Relaxed structures from a DFT study of Fe on Al's site in YAl3N4 (Cm)

They can include metastable forms and reference structures, such as a clean host or a free molecule. Learned potentials proposed many of the starting structures, and made any amorphous part.

A periodic cell (Al53FeN72Y18, charge +3, atomic moments summing to 1.8 μB), relaxed in r2SCAN:
144
Lattice="-6.4205 -3.2708 -10.0826 -5.9223 -11.4476 0.0128 -11.8446 6.5415 0.0256" pbc="T T T"
Y -18.245 -6.547 -10.051
Y -24.136 -8.161 -10.037
Y -18.186 -3.295 -10.029
N -12.187 -6.541 -8.76
N -12.179 -13.052 -8.711
N -12.196 -9.796 -8.726
N -18.143 -8.181 -8.696
N -18.12 -4.93 -8.682
N -12.194 -3.287 -8.747
N -18.126 -1.608 -8.719
N -12.213 0.006 -8.736
N -18.112 1.598 -8.737
N -15.455 -9.805 -8.616
N -21.374 -8.179 -8.612
N -9.507 -8.203 -8.568
N -15.443 -6.547 -8.63
N -21.366 -4.919 -8.567
N -9.491 -4.891 -8.572
N -15.465 -3.269 -8.628
N -9.523 -1.627 -8.605
N -15.445 0.01 -8.595
Al -16.378 1.642 -8.083
Al -10.502 -9.834 -7.964
Al -16.428 -8.171 -7.98
Al -22.292 -6.558 -8.048
Al -10.504 -6.558 -7.988
Al -16.402 -4.919 -7.968
Al -10.514 -3.259 -7.976
Al -16.411 -1.618 -7.979
Al -10.517 0.023 -7.998
Al -7.743 -4.983 -7.662
Al -7.776 -1.549 -7.687
Al -13.697 -9.788 -7.636
Al -19.602 -8.175 -7.574
Al -13.671 -6.542 -7.632
Al -19.592 -4.906 -7.574
Al -13.688 -3.28 -7.638
Al -19.585 -1.654 -7.583
Al -13.676 -0.006 -7.606
N -13.552 -4.906 -6.653
N -7.555 -3.265 -6.739
N -13.579 -11.437 -6.622
N -13.566 -8.178 -6.635
N -19.541 -6.537 -6.565
N -7.642 -6.543 -6.615
N -19.459 -3.265 -6.596
N -13.556 -1.655 -6.649
N -13.633 1.629 -6.592
N -11.052 -9.858 -6.097
N -17.017 -8.174 -6.113
N -11.088 -6.562 -6.145
N -16.971 -4.903 -6.101
N -11.017 -3.275 -6.115
N -5.27 -1.768 -6.15
N -16.965 -1.593 -6.096
N -11.111 0.01 -6.148
N -17.121 1.768 -6.142
Al -12.027 -11.395 -5.551
Al -11.965 -8.19 -5.601
Al -6.087 -6.597 -5.558
Al -17.875 -6.527 -5.586
Al -11.946 -4.906 -5.615
Al -17.843 -3.27 -5.576
Fe -6.122 -3.27 -5.65
Al -11.946 -1.65 -5.616
Al -11.981 1.638 -5.61
Y -9.21 0.024 -5.06
Y -9.105 -9.828 -5.007
Y -15.081 -8.176 -5.03
Y -9.194 -6.568 -5.045
Y -15.032 -4.906 -5.021
Y -9.054 -3.272 -5.044
Y -3.303 -1.655 -5.019
Y -15.015 -1.619 -5.008
Y -15.157 1.658 -5.005
N -6.644 -3.272 -3.983
N -8.948 -11.485 -3.674
N -8.965 -8.175 -3.68
N -14.884 -6.552 -3.681
N -9.04 -4.92 -3.713
N -14.9 -3.264 -3.679
N -9.041 -1.622 -3.722
N -14.877 0.046 -3.672
N -8.952 1.631 -3.698
N -14.732 3.268 -3.71
N -12.21 -8.184 -3.568
N -6.291 -6.525 -3.569
N -12.245 -4.91 -3.578
N -12.253 -1.633 -3.578
N -6.289 -0.018 -3.571
N -12.163 1.618 -3.56
N -18.088 -6.524 -3.539
N -18.148 -3.263 -3.543
Al -7.365 -5.008 -2.971
Al -7.367 -1.53 -2.978
Al -13.016 3.269 -3.024
Al -7.271 -8.195 -2.934
Al -13.188 -6.55 -2.948
Al -19.078 -4.913 -2.915
Al -13.196 -3.275 -2.942
Al -13.166 0.009 -2.926
Al -7.267 1.663 -2.948
Al -10.457 -8.173 -2.574
Al -16.344 -6.529 -2.56
Al -10.514 -4.904 -2.589
Al -16.374 -3.264 -2.572
Al -10.511 -1.643 -2.594
Al -4.495 -0.001 -2.562
Al -10.42 1.618 -2.573
Al -16.335 0.005 -2.54
Al -3.732 -3.276 -2.142
N -10.324 -9.814 -1.589
N -10.347 -6.534 -1.597
N -16.253 -4.895 -1.58
N -10.352 -3.271 -1.612
N -16.232 -1.627 -1.579
N -10.326 -0.016 -1.605
N -10.362 3.266 -1.587
N -4.317 -4.936 -1.541
N -4.316 -1.611 -1.547
N -7.828 -8.158 -1.072
N -13.773 -6.552 -1.079
N -7.836 -4.899 -1.124
N -13.745 -3.284 -1.07
N -7.835 -1.645 -1.13
N -1.867 0.043 -1.064
N -7.845 1.636 -1.088
N -13.889 3.271 -1.096
N -13.7 -0.036 -1.033
Al -8.716 -9.783 -0.562
Al -8.74 -6.536 -0.568
Al -14.63 -4.908 -0.591
Al -8.741 -3.272 -0.592
Al -14.615 -1.66 -0.555
Al -8.723 0 -0.576
Al -8.734 3.269 -0.573
Al -2.762 -1.512 -0.451
Al -14.605 1.507 -0.41
Y -5.893 -8.149 -0.006
Y -11.85 -6.533 0.017
Y -5.913 -4.906 -0.024
Y -5.914 -1.636 -0.033
Y -5.919 1.635 0.002
Y -11.904 3.249 -0.027

A periodic cell (Al53FeN72Y18, charge -2, atomic moments summing to 2.9 μB), relaxed in r2SCAN:
144
Lattice="-6.4205 -3.2708 -10.0826 -5.9223 -11.4476 0.0128 -11.8446 6.5415 0.0256" pbc="T T T"
Y -18.24 -9.794 -10.052
Y -18.236 -6.534 -10.033
Y -12.204 -4.88 -9.972
Y -18.211 -3.293 -10.049
Y -6.415 -3.271 -10.043
Y -12.197 -1.644 -9.978
N -9.59 -1.472 -8.767
N -12.198 -13.042 -8.742
N -12.207 -9.805 -8.727
N -18.118 -8.166 -8.682
N -12.216 -6.581 -8.698
N -9.584 -5.062 -8.747
N -18.099 -4.908 -8.674
N -18.102 -1.664 -8.694
N -12.218 0.048 -8.694
N -18.115 1.602 -8.719
N -15.457 -9.768 -8.592
N -21.372 -8.18 -8.577
N -9.515 -8.223 -8.604
N -15.441 -6.528 -8.554
N -21.352 -4.901 -8.602
N -15.403 -3.27 -8.553
N -12.042 -3.26 -8.598
N -15.433 -0.021 -8.595
Al -10.503 -13.063 -7.971
Al -10.498 -9.825 -7.986
Al -10.494 -6.594 -7.993
Al -10.497 0.055 -7.983
Al -16.41 -8.158 -7.941
Al -16.39 -4.9 -7.937
Al -10.198 -3.266 -7.869
Al -16.395 -1.651 -7.949
Al -16.421 1.612 -7.949
Al -7.839 -4.964 -7.751
Al -7.843 -1.572 -7.758
Al -13.688 -9.791 -7.612
Al -19.608 -8.177 -7.576
Al -13.672 -6.533 -7.58
Al -19.602 -4.919 -7.582
Al -13.586 -3.261 -7.57
Al -19.6 -1.664 -7.597
Al -13.68 0.009 -7.58
N -8.265 -3.266 -7.197
N -13.594 -11.438 -6.651
N -7.655 -6.557 -6.67
N -13.568 -8.168 -6.598
N -19.471 -6.545 -6.583
N -13.501 -4.896 -6.591
N -19.476 -3.289 -6.592
N -13.507 -1.628 -6.583
N -13.553 1.644 -6.588
N -5.083 -1.507 -6.184
N -16.927 1.504 -6.152
N -11.08 -9.784 -6.125
N -16.965 -8.177 -6.074
N -11.042 -6.54 -6.111
N -16.957 -4.917 -6.072
N -16.98 -1.673 -6.09
N -11.026 0.013 -6.097
N -10.939 -3.26 -5.981
Al -11.951 -11.451 -5.641
Al -11.94 -8.16 -5.593
Al -17.856 -6.546 -5.557
Al -11.869 -4.866 -5.564
Al -17.859 -3.289 -5.567
Al -11.871 -1.654 -5.558
Al -17.864 -0.005 -5.626
Al -11.932 1.631 -5.575
Fe -5.795 -3.269 -5.176
Y -8.806 -3.258 -5.064
Y -9.156 -9.833 -5.034
Y -15.041 -8.188 -4.971
Y -9.116 -6.521 -5.031
Y -15.015 -4.899 -5.002
Y -3.24 -1.669 -5.022
Y -15.045 -1.617 -5.011
Y -9.101 -0.019 -4.993
Y -15.087 1.659 -4.994
N -8.946 -11.458 -3.683
N -8.965 -8.179 -3.706
N -14.871 -6.529 -3.651
N -8.955 -4.893 -3.673
N -14.875 -3.257 -3.658
N -14.866 0.006 -3.655
N -12.214 -8.164 -3.551
N -6.287 -6.544 -3.55
N -8.926 -1.649 -3.636
N -6.281 -0.002 -3.552
N -8.921 1.62 -3.646
N -14.837 3.264 -3.603
N -18.104 -6.547 -3.514
N -12.211 -4.9 -3.519
N -18.129 -3.275 -3.53
N -12.195 -1.626 -3.51
N -12.168 1.625 -3.529
N -6.301 -3.283 -3.269
Al -7.259 -8.169 -2.961
Al -13.168 -6.531 -2.91
Al -19.096 -4.914 -2.906
Al -7.272 -4.921 -2.888
Al -13.171 -3.262 -2.91
Al -13.163 0.002 -2.917
Al -7.213 1.626 -2.9
Al -13.141 3.256 -2.909
Al -7.235 -1.625 -2.846
Al -10.447 -8.166 -2.584
Al -10.429 -4.878 -2.569
Al -10.416 -1.649 -2.554
Al -4.514 -0.007 -2.588
Al -16.346 -6.539 -2.531
Al -16.362 -3.273 -2.547
Al -4.482 -3.277 -2.523
Al -16.352 0.001 -2.55
Al -10.407 1.62 -2.545
N -10.328 -9.804 -1.625
N -10.329 -6.537 -1.589
N -4.356 -4.932 -1.559
N -16.222 -1.637 -1.573
N -4.374 -1.621 -1.591
N -10.269 3.26 -1.577
N -16.25 -4.902 -1.547
N -10.299 -3.263 -1.54
N -10.267 -0.003 -1.549
N -7.822 -8.149 -1.108
N -1.899 0.009 -1.082
N -13.745 -6.535 -1.042
N -7.853 -4.917 -1.03
N -13.739 -3.277 -1.042
N -7.766 -1.617 -0.972
N -13.714 -0.015 -1.047
N -7.74 1.63 -1.017
N -13.698 3.242 -1.045
Al -8.717 -9.775 -0.6
Al -2.772 -1.666 -0.583
Al -8.727 -6.537 -0.546
Al -14.641 -4.905 -0.516
Al -8.685 -3.252 -0.508
Al -14.623 -1.636 -0.532
Al -8.656 0.007 -0.501
Al -14.604 1.615 -0.519
Al -8.663 3.252 -0.527
Y -5.899 -8.157 -0.018
Y -5.905 -4.901 -0.003
Y -11.771 3.242 0.026

A periodic cell (Al53FeN72Y18, atomic moments summing to 4.6 μB), relaxed in r2SCAN:
144
Lattice="-6.4205 -3.2708 -10.0826 -5.9223 -11.4476 0.0128 -11.8446 6.5415 0.0256" pbc="T T T"
Y -18.26 -6.543 -10.055
Y -12.333 -4.9 -10.062
Y -12.33 -1.636 -10.065
Y -24.179 -8.175 -10.043
N -12.186 -13.071 -8.733
N -12.194 -9.809 -8.722
N -18.115 -8.178 -8.707
N -12.191 -6.54 -8.719
N -18.114 -4.909 -8.705
N -12.183 -3.269 -8.711
N -18.115 -1.639 -8.709
N -12.192 0.002 -8.721
N -18.108 1.627 -8.72
N -15.449 -9.811 -8.6
N -21.367 -8.177 -8.594
N -9.521 -8.177 -8.614
N -15.445 -6.541 -8.595
N -21.362 -4.898 -8.602
N -9.52 -4.912 -8.618
N -15.444 -3.272 -8.598
N -9.524 -1.627 -8.621
N -15.438 -0.009 -8.612
Al -10.487 -9.808 -7.988
Al -16.409 -8.176 -7.969
Al -22.319 -6.529 -7.983
Al -10.485 -6.543 -7.984
Al -16.408 -4.908 -7.969
Al -10.472 -3.27 -7.978
Al -16.408 -1.64 -7.973
Al -10.487 0.004 -7.984
Al -16.396 1.622 -7.995
Al -13.68 -9.804 -7.618
Al -19.599 -8.177 -7.602
Al -13.675 -6.536 -7.613
Al -19.6 -4.908 -7.602
Al -7.752 -4.924 -7.645
Al -13.674 -3.269 -7.612
Al -19.6 -1.641 -7.604
Al -7.753 -1.615 -7.647
Al -13.675 -0.002 -7.614
N -7.646 -3.269 -6.698
N -13.557 -11.44 -6.631
N -13.557 -8.171 -6.628
N -19.485 -6.543 -6.612
N -7.632 -6.547 -6.643
N -13.546 -4.902 -6.626
N -19.478 -3.274 -6.616
N -13.547 -1.636 -6.627
N -13.561 1.635 -6.626
N -5.119 -1.577 -6.166
N -11.055 -9.794 -6.119
N -16.979 -8.179 -6.103
N -11.049 -6.536 -6.115
N -16.976 -4.914 -6.101
N -11.029 -3.267 -6.104
N -16.975 -1.654 -6.103
N -11.052 0.001 -6.115
N -16.964 1.578 -6.139
Al -11.947 -11.421 -5.604
Al -11.942 -8.166 -5.604
Al -17.868 -6.545 -5.588
Al -11.931 -4.899 -5.6
Al -17.865 -3.282 -5.589
Fe -5.993 -3.27 -5.603
Al -11.933 -1.637 -5.599
Al -17.867 -0.027 -5.59
Al -11.944 1.634 -5.602
Y -9.129 -9.815 -5.03
Y -15.052 -8.178 -5.015
Y -9.125 -6.54 -5.025
Y -15.046 -4.905 -5.017
Y -9.087 -3.271 -5.029
Y -15.046 -1.631 -5.017
Y -3.217 -1.637 -5.039
Y -9.126 -0.004 -5.025
Y -15.061 1.639 -5.016
N -8.982 -11.452 -3.681
N -8.982 -8.178 -3.683
N -14.903 -6.541 -3.67
N -8.981 -4.903 -3.676
N -14.903 -3.269 -3.67
N -8.979 -1.64 -3.675
N -14.903 0.006 -3.671
N -8.979 1.632 -3.682
N -14.91 3.271 -3.659
N -12.236 -8.176 -3.562
N -6.313 -6.543 -3.572
N -12.235 -4.905 -3.559
N -12.235 -1.634 -3.558
N -6.312 0.001 -3.573
N -12.235 1.636 -3.561
N -18.159 -6.544 -3.546
N -18.16 -3.274 -3.548
N -6.322 -3.272 -3.471
Al -7.278 -8.179 -2.945
Al -13.197 -6.54 -2.932
Al -19.121 -4.909 -2.918
Al -7.28 -4.908 -2.923
Al -13.198 -3.27 -2.932
Al -7.278 -1.634 -2.921
Al -13.196 0.003 -2.933
Al -7.274 1.635 -2.942
Al -13.201 3.269 -2.93
Al -10.468 -8.176 -2.576
Al -16.388 -6.541 -2.564
Al -10.467 -4.902 -2.572
Al -16.389 -3.271 -2.565
Al -4.542 -3.27 -2.562
Al -10.466 -1.636 -2.572
Al -16.386 0.002 -2.561
Al -4.543 0 -2.584
Al -10.465 1.635 -2.577
N -10.343 -9.81 -1.59
N -10.347 -6.541 -1.589
N -16.268 -4.906 -1.578
N -4.414 -4.914 -1.59
N -10.344 -3.269 -1.583
N -16.261 -1.635 -1.582
N -4.415 -1.628 -1.589
N -10.343 0.002 -1.587
N -10.338 3.27 -1.594
N -7.844 -8.176 -1.077
N -13.764 -6.542 -1.065
N -7.852 -4.912 -1.061
N -13.764 -3.272 -1.065
N -7.847 -1.629 -1.058
N -13.759 -0.001 -1.065
N -1.918 0.002 -1.087
N -7.837 1.634 -1.074
N -13.764 3.269 -1.06
Al -8.73 -9.811 -0.564
Al -8.736 -6.544 -0.558
Al -14.653 -4.907 -0.556
Al -8.732 -3.27 -0.554
Al -14.649 -1.634 -0.556
Al -2.804 -1.635 -0.571
Al -8.731 0.003 -0.556
Al -8.725 3.267 -0.568
Al -14.649 1.631 -0.545
Y -5.913 -8.167 0.002
Y -11.84 -6.54 0.026
Y -5.918 -4.904 0.014
Y -11.836 -0.005 0.026
Y -11.833 3.262 0.017

A periodic cell (Al53FeN72Y18, charge +2, atomic moments summing to 2.8 μB), relaxed in r2SCAN:
144
Lattice="-6.4205 -3.2708 -10.0826 -5.9223 -11.4476 0.0128 -11.8446 6.5415 0.0256" pbc="T T T"
Y -18.247 -6.558 -10.055
Y -24.124 -8.166 -10.033
Y -18.189 -3.303 -10.034
N -12.186 -6.543 -8.76
N -18.115 1.582 -8.751
N -12.184 -13.047 -8.728
N -12.198 -9.79 -8.734
N -18.147 -8.187 -8.694
N -18.123 -4.937 -8.687
N -12.185 -3.292 -8.745
N -18.125 -1.625 -8.721
N -12.208 0 -8.73
N -15.457 -9.804 -8.619
N -21.395 -8.184 -8.593
N -9.509 -8.199 -8.576
N -15.448 -6.551 -8.632
N -21.373 -4.912 -8.578
N -9.491 -4.898 -8.572
N -15.459 -3.281 -8.629
N -9.517 -1.629 -8.606
N -15.443 -0.008 -8.598
Al -10.505 -9.825 -7.967
Al -16.428 -8.177 -7.979
Al -10.503 -6.554 -7.985
Al -22.317 -6.542 -8.001
Al -16.405 -4.925 -7.972
Al -10.5 -3.262 -7.975
Al -16.41 -1.635 -7.981
Al -10.507 0.015 -7.998
Al -16.4 1.613 -8.032
Al -7.728 -4.991 -7.657
Al -7.76 -1.547 -7.68
Al -13.694 -9.785 -7.638
Al -19.62 -8.184 -7.581
Al -13.671 -6.541 -7.636
Al -19.604 -4.919 -7.585
Al -13.681 -3.284 -7.641
Al -19.587 -1.667 -7.587
Al -13.679 -0.012 -7.607
N -7.564 -3.27 -6.754
N -13.548 -4.908 -6.652
N -13.577 -11.422 -6.627
N -13.565 -8.171 -6.638
N -7.644 -6.568 -6.625
N -19.533 -6.546 -6.576
N -19.466 -3.284 -6.603
N -13.551 -1.662 -6.647
N -13.619 1.621 -6.6
N -11.054 -9.82 -6.103
N -17.011 -8.182 -6.112
N -11.078 -6.551 -6.138
N -16.969 -4.92 -6.105
N -11.012 -3.271 -6.115
N -5.248 -1.652 -6.14
N -16.968 -1.639 -6.105
N -11.094 0.007 -6.143
N -17.095 1.642 -6.141
Fe -6.108 -3.271 -5.657
Al -11.991 -11.4 -5.576
Al -11.959 -8.179 -5.604
Al -6.053 -6.597 -5.592
Al -17.879 -6.538 -5.592
Al -11.937 -4.901 -5.615
Al -17.849 -3.286 -5.585
Al -11.939 -1.648 -5.615
Al -11.976 1.631 -5.612
Y -9.189 0.026 -5.057
Y -9.112 -9.829 -5.016
Y -15.073 -8.171 -5.032
Y -9.177 -6.568 -5.046
Y -15.034 -4.91 -5.024
Y -9.047 -3.274 -5.039
Y -15.024 -1.624 -5.018
Y -3.291 -1.647 -5.028
Y -15.146 1.651 -5.016
N -6.669 -3.267 -3.916
N -8.953 -11.478 -3.673
N -8.972 -8.182 -3.683
N -14.887 -6.549 -3.681
N -9.047 -4.923 -3.712
N -14.904 -3.264 -3.683
N -9.046 -1.62 -3.72
N -14.882 0.036 -3.675
N -8.956 1.638 -3.699
N -14.744 3.268 -3.713
N -12.217 -8.181 -3.564
N -6.299 -6.536 -3.573
N -12.252 -4.909 -3.576
N -12.253 -1.636 -3.575
N -6.297 -0.008 -3.569
N -12.167 1.617 -3.56
N -18.091 -6.526 -3.541
N -18.148 -3.269 -3.546
Al -7.342 -4.971 -2.995
Al -7.342 -1.573 -2.999
Al -13.032 3.269 -3.026
Al -7.271 -8.187 -2.944
Al -13.192 -6.551 -2.941
Al -19.085 -4.911 -2.915
Al -13.204 -3.274 -2.939
Al -13.175 0.006 -2.932
Al -7.265 1.651 -2.948
Al -10.461 -8.179 -2.575
Al -16.346 -6.532 -2.558
Al -10.516 -4.909 -2.59
Al -16.377 -3.267 -2.572
Al -10.51 -1.641 -2.595
Al -16.351 0.002 -2.554
Al -4.507 -0.002 -2.57
Al -10.423 1.622 -2.575
Al -3.745 -3.275 -2.152
N -10.323 -9.816 -1.584
N -10.351 -6.539 -1.599
N -16.248 -4.897 -1.583
N -10.354 -3.273 -1.616
N -16.236 -1.63 -1.583
N -10.329 -0.014 -1.608
N -10.355 3.265 -1.587
N -4.323 -4.939 -1.546
N -4.318 -1.609 -1.544
N -7.832 -8.158 -1.078
N -13.771 -6.554 -1.069
N -7.839 -4.899 -1.132
N -13.751 -3.284 -1.065
N -7.835 -1.646 -1.135
N -1.863 0.038 -1.064
N -7.843 1.633 -1.084
N -13.892 3.267 -1.098
N -13.703 -0.037 -1.039
Al -8.71 -9.787 -0.562
Al -8.738 -6.533 -0.577
Al -14.635 -4.912 -0.57
Al -8.736 -3.272 -0.6
Al -8.722 -0.007 -0.584
Al -8.735 3.264 -0.559
Al -14.627 -1.658 -0.549
Al -2.761 -1.516 -0.452
Al -14.613 1.506 -0.418
Y -5.896 -8.153 -0.01
Y -11.846 -6.542 0.019
Y -5.918 -4.896 -0.029
Y -5.917 -1.647 -0.032
Y -5.917 1.638 0.006
Y -11.901 3.236 -0.033

A periodic cell (Al53FeN72Y18, charge -1, atomic moments summing to 3.7 μB), relaxed in r2SCAN:
144
Lattice="-6.4205 -3.2708 -10.0826 -5.9223 -11.4476 0.0128 -11.8446 6.5415 0.0256" pbc="T T T"
Y -18.257 -9.809 -10.051
Y -18.257 -6.546 -10.05
Y -12.312 -4.893 -10.053
Y -18.246 -3.287 -10.053
Y -12.304 -1.639 -10.05
Y -18.249 3.274 -10.038
N -12.182 -13.037 -8.76
N -12.2 -9.793 -8.726
N -18.122 -8.176 -8.696
N -12.196 -6.54 -8.714
N -18.113 -4.917 -8.696
N -12.159 -3.266 -8.689
N -18.114 -1.653 -8.707
N -9.543 -1.602 -8.653
N -12.197 0.01 -8.713
N -18.101 1.597 -8.744
N -15.458 -9.802 -8.596
N -21.375 -8.177 -8.588
N -9.52 -8.179 -8.614
N -15.448 -6.539 -8.58
N -21.355 -4.886 -8.611
N -9.535 -4.931 -8.645
N -15.44 -3.275 -8.584
N -15.43 -0.024 -8.614
Al -10.492 -9.799 -7.991
Al -16.415 -8.173 -7.959
Al -22.331 -6.503 -7.972
Al -10.485 -6.543 -7.987
Al -16.41 -4.911 -7.958
Al -10.431 -3.267 -7.96
Al -16.41 -1.649 -7.967
Al -10.489 0.011 -7.98
Al -16.406 1.598 -7.981
Al -7.762 -4.928 -7.681
Al -7.765 -1.607 -7.685
Al -13.685 -9.794 -7.62
Al -19.612 -8.18 -7.593
Al -13.674 -6.53 -7.604
Al -19.606 -4.913 -7.597
Al -13.66 -3.267 -7.605
Al -19.604 -1.648 -7.604
Al -13.676 -0.004 -7.604
N -7.737 -3.266 -6.839
N -7.646 -6.555 -6.656
N -13.575 -11.429 -6.645
N -13.563 -8.162 -6.621
N -19.488 -6.546 -6.602
N -13.533 -4.895 -6.616
N -19.482 -3.282 -6.61
N -13.534 -1.639 -6.615
N -13.562 1.632 -6.616
N -5.106 -1.495 -6.184
N -16.95 1.499 -6.155
N -11.065 -9.769 -6.124
N -16.98 -8.181 -6.092
N -11.048 -6.527 -6.115
N -16.975 -4.922 -6.091
N -10.989 -3.262 -6.081
N -16.979 -1.678 -6.101
N -11.048 0.004 -6.108
Fe -5.991 -3.269 -5.679
Al -11.951 -11.408 -5.622
Al -11.943 -8.153 -5.602
Al -17.873 -6.549 -5.577
Al -11.91 -4.884 -5.591
Al -17.868 -3.291 -5.582
Al -11.913 -1.644 -5.587
Al -17.87 -0.037 -5.606
Al -11.947 1.633 -5.592
Y -9.143 -9.823 -5.033
Y -15.051 -8.179 -5.005
Y -9.121 -6.536 -5.027
Y -15.039 -4.901 -5.015
Y -8.984 -3.268 -5.044
Y -15.05 -1.625 -5.019
Y -3.247 -1.647 -5.041
Y -9.118 -0.008 -5.019
Y -15.089 1.649 -5.018
N -8.974 -11.455 -3.682
N -8.982 -8.182 -3.691
N -14.895 -6.535 -3.666
N -8.97 -4.907 -3.674
N -14.895 -3.264 -3.671
N -8.962 -1.636 -3.665
N -14.894 0.009 -3.672
N -8.967 1.632 -3.675
N -12.233 -8.169 -3.558
N -6.309 -6.549 -3.563
N -12.227 -4.9 -3.551
N -6.305 0.006 -3.564
N -12.223 1.637 -3.552
N -14.914 3.27 -3.645
N -18.149 -6.547 -3.536
N -18.153 -3.277 -3.542
N -12.223 -1.631 -3.549
N -6.315 -3.274 -3.344
Al -7.277 -8.175 -2.949
Al -13.19 -6.536 -2.926
Al -19.118 -4.911 -2.913
Al -7.271 -4.894 -2.906
Al -13.191 -3.265 -2.929
Al -7.262 -1.649 -2.897
Al -13.191 0.006 -2.932
Al -7.261 1.631 -2.934
Al -13.207 3.269 -2.929
Al -10.463 -8.173 -2.578
Al -16.38 -6.541 -2.557
Al -10.453 -4.895 -2.574
Al -16.382 -3.273 -2.562
Al -10.449 -1.64 -2.571
Al -16.378 0.002 -2.562
Al -4.537 0 -2.585
Al -10.454 1.631 -2.573
Al -4.551 -3.272 -2.547
N -10.339 -9.807 -1.597
N -10.348 -6.54 -1.589
N -16.262 -4.906 -1.573
N -4.395 -4.929 -1.575
N -10.335 -3.267 -1.572
N -16.246 -1.638 -1.587
N -4.399 -1.616 -1.58
N -10.328 0.003 -1.58
N -10.317 3.267 -1.596
N -7.847 -8.17 -1.083
N -13.759 -6.539 -1.058
N -13.758 -3.272 -1.061
N -13.743 -0.003 -1.063
N -1.905 0.008 -1.083
N -7.816 1.633 -1.062
N -13.756 3.267 -1.058
N -7.864 -4.918 -1.041
N -7.841 -1.622 -1.028
Al -8.726 -9.804 -0.569
Al -8.739 -6.542 -0.552
Al -14.642 -1.631 -0.552
Al -2.795 -1.633 -0.57
Al -8.711 3.263 -0.558
Al -14.651 -4.906 -0.543
Al -8.725 -3.265 -0.539
Al -8.718 0.005 -0.542
Al -14.639 1.628 -0.539
Y -5.91 -8.142 -0.017
Y -5.918 -4.89 0.003
Y -11.822 3.241 0.004

A periodic cell (Al53FeN72Y18, charge -1, atomic moments summing to 3.7 μB), relaxed in r2SCAN:
144
Lattice="-6.4205 -3.2708 -10.0826 -5.9223 -11.4476 0.0128 -11.8446 6.5415 0.0256" pbc="T T T"
Y -18.255 -9.81 -10.053
Y -18.257 -6.547 -10.052
Y -12.312 -4.895 -10.053
Y -18.246 -3.287 -10.056
Y -12.304 -1.639 -10.052
Y -18.249 3.273 -10.038
N -12.182 -13.039 -8.759
N -12.2 -9.794 -8.726
N -18.122 -8.177 -8.699
N -12.195 -6.54 -8.714
N -18.114 -4.917 -8.698
N -12.161 -3.267 -8.692
N -18.115 -1.654 -8.708
N -9.541 -1.605 -8.652
N -12.196 0.008 -8.714
N -18.101 1.597 -8.743
N -15.457 -9.803 -8.599
N -21.376 -8.178 -8.587
N -9.521 -8.181 -8.616
N -15.448 -6.54 -8.583
N -21.356 -4.887 -8.611
N -9.534 -4.93 -8.644
N -15.44 -3.277 -8.586
N -15.431 -0.025 -8.614
Al -10.492 -9.801 -7.991
Al -16.415 -8.174 -7.961
Al -22.334 -6.505 -7.968
Al -10.483 -6.543 -7.987
Al -16.41 -4.912 -7.96
Al -10.433 -3.268 -7.963
Al -16.41 -1.65 -7.968
Al -10.487 0.009 -7.981
Al -16.409 1.599 -7.977
Al -7.757 -4.926 -7.676
Al -7.76 -1.611 -7.679
Al -13.685 -9.796 -7.62
Al -19.612 -8.181 -7.595
Al -13.675 -6.531 -7.606
Al -19.607 -4.914 -7.6
Al -13.661 -3.268 -7.607
Al -19.605 -1.65 -7.605
Al -13.676 -0.005 -7.607
N -7.728 -3.268 -6.828
N -7.647 -6.558 -6.657
N -13.576 -11.429 -6.644
N -13.564 -8.162 -6.623
N -19.487 -6.547 -6.605
N -13.534 -4.896 -6.618
N -19.483 -3.285 -6.612
N -13.536 -1.64 -6.616
N -13.561 1.631 -6.619
N -5.107 -1.492 -6.181
N -16.951 1.494 -6.152
N -11.065 -9.768 -6.125
N -16.979 -8.182 -6.094
N -11.048 -6.527 -6.115
N -16.975 -4.924 -6.093
N -10.993 -3.263 -6.084
N -16.98 -1.681 -6.103
N -11.049 0.003 -6.109
Al -11.951 -11.407 -5.624
Al -11.943 -8.153 -5.603
Al -17.873 -6.551 -5.579
Al -11.912 -4.885 -5.592
Al -17.868 -3.293 -5.583
Fe -5.992 -3.269 -5.627
Al -11.914 -1.644 -5.589
Al -17.87 -0.04 -5.608
Al -11.947 1.632 -5.594
Y -9.144 -9.824 -5.033
Y -15.051 -8.179 -5.006
Y -9.121 -6.538 -5.028
Y -15.04 -4.901 -5.016
Y -8.992 -3.269 -5.048
Y -3.246 -1.651 -5.044
Y -15.051 -1.626 -5.02
Y -9.119 -0.008 -5.019
Y -15.088 1.651 -5.022
N -8.974 -11.458 -3.683
N -8.981 -8.184 -3.691
N -14.895 -6.535 -3.667
N -8.968 -4.907 -3.676
N -14.895 -3.264 -3.671
N -8.96 -1.638 -3.667
N -14.894 0.01 -3.674
N -8.967 1.632 -3.676
N -12.232 -8.169 -3.558
N -6.309 -6.551 -3.563
N -12.227 -4.9 -3.552
N -6.305 0.006 -3.563
N -12.221 1.636 -3.552
N -14.912 3.269 -3.646
N -18.147 -6.548 -3.537
N -18.153 -3.278 -3.543
N -12.223 -1.632 -3.55
N -6.31 -3.274 -3.361
Al -7.276 -8.177 -2.95
Al -13.19 -6.536 -2.927
Al -19.118 -4.913 -2.915
Al -7.27 -4.897 -2.91
Al -13.191 -3.266 -2.93
Al -7.261 -1.647 -2.901
Al -13.192 0.006 -2.934
Al -7.261 1.631 -2.935
Al -13.205 3.268 -2.93
Al -10.462 -8.174 -2.578
Al -16.38 -6.542 -2.558
Al -10.452 -4.896 -2.576
Al -16.382 -3.274 -2.562
Al -10.448 -1.641 -2.573
Al -16.378 0.001 -2.564
Al -4.536 -0.002 -2.586
Al -10.453 1.631 -2.573
Al -4.545 -3.272 -2.547
N -10.338 -9.808 -1.597
N -10.346 -6.54 -1.591
N -16.261 -4.907 -1.573
N -4.396 -4.928 -1.577
N -10.334 -3.268 -1.574
N -16.246 -1.639 -1.587
N -4.399 -1.619 -1.581
N -10.327 0.001 -1.582
N -10.317 3.266 -1.596
N -7.846 -8.171 -1.084
N -13.758 -6.54 -1.058
N -13.758 -3.273 -1.062
N -13.744 -0.003 -1.065
N -1.904 0.006 -1.083
N -7.816 1.633 -1.063
N -13.756 3.266 -1.059
N -7.86 -4.917 -1.045
N -7.839 -1.624 -1.032
Al -8.725 -9.806 -0.568
Al -8.737 -6.543 -0.554
Al -14.642 -1.632 -0.552
Al -2.795 -1.634 -0.569
Al -8.712 3.263 -0.557
Al -14.651 -4.907 -0.542
Al -8.724 -3.267 -0.542
Al -8.717 0.004 -0.544
Al -14.639 1.627 -0.54
Y -5.91 -8.145 -0.016
Y -5.917 -4.891 0.004
Y -11.823 3.241 0.005
